Relaxed surfaces of Au2Y (I4/mmm)

Miller indices refer to the conventional cell with roughly a = 3.7 Å, c = 9.0 Å. A slab's termination, or an adsorbate's site, needn't be the most stable one. Unless it was free, the lattice is the bulk crystal's, which may come from another functional.

A (110) slab (12 Au and 6 Y atoms), relaxed in r2SCAN:
18
Lattice="5.221 0 0 -2.5603 4.5502 0 0 0 28.4775" pbc="T T F"
Y 0 0 7.612
Au 2.609 1.527 7.709
Au 0.052 3.023 7.709
Au 3.955 0.74 10.27
Y 1.33 2.275 10.293
Au -1.295 3.81 10.27
Y 0 0 12.919
Au 2.618 1.522 12.923
Au 0.043 3.028 12.923
Au 3.934 0.753 15.555
Y 1.33 2.275 15.558
Au -1.273 3.797 15.555
Y 0 0 18.185
Au 2.596 1.535 18.207
Au 0.065 3.015 18.207
Au 3.942 0.748 20.768
Au -1.282 3.802 20.768
Y 1.33 2.275 20.866

A (112) slab (14 Au and 7 Y atoms), relaxed in r2SCAN:
21
Lattice="5.221 0 0 0 5.271 0 0 0 30.4551" pbc="T T F"
Au 2.483 0 7.89
Y 3.911 2.635 8.428
Au 5.16 0 9.106
Au 1.293 2.635 9.834
Y 2.543 0 10.697
Au 3.865 2.635 11.374
Au 5.154 0 12.227
Y 1.231 2.635 12.951
Au 2.515 0 13.715
Au 3.833 2.635 14.473
Y 5.121 0 15.228
Au 1.187 2.635 15.982
Au 2.505 0 16.74
Y 3.789 2.635 17.504
Au 5.087 0 18.228
Au 1.156 2.635 19.081
Y 2.477 0 19.758
Au 3.727 2.635 20.621
Au 5.081 0 21.349
Y 1.109 2.635 22.027
Au 2.537 0 22.565
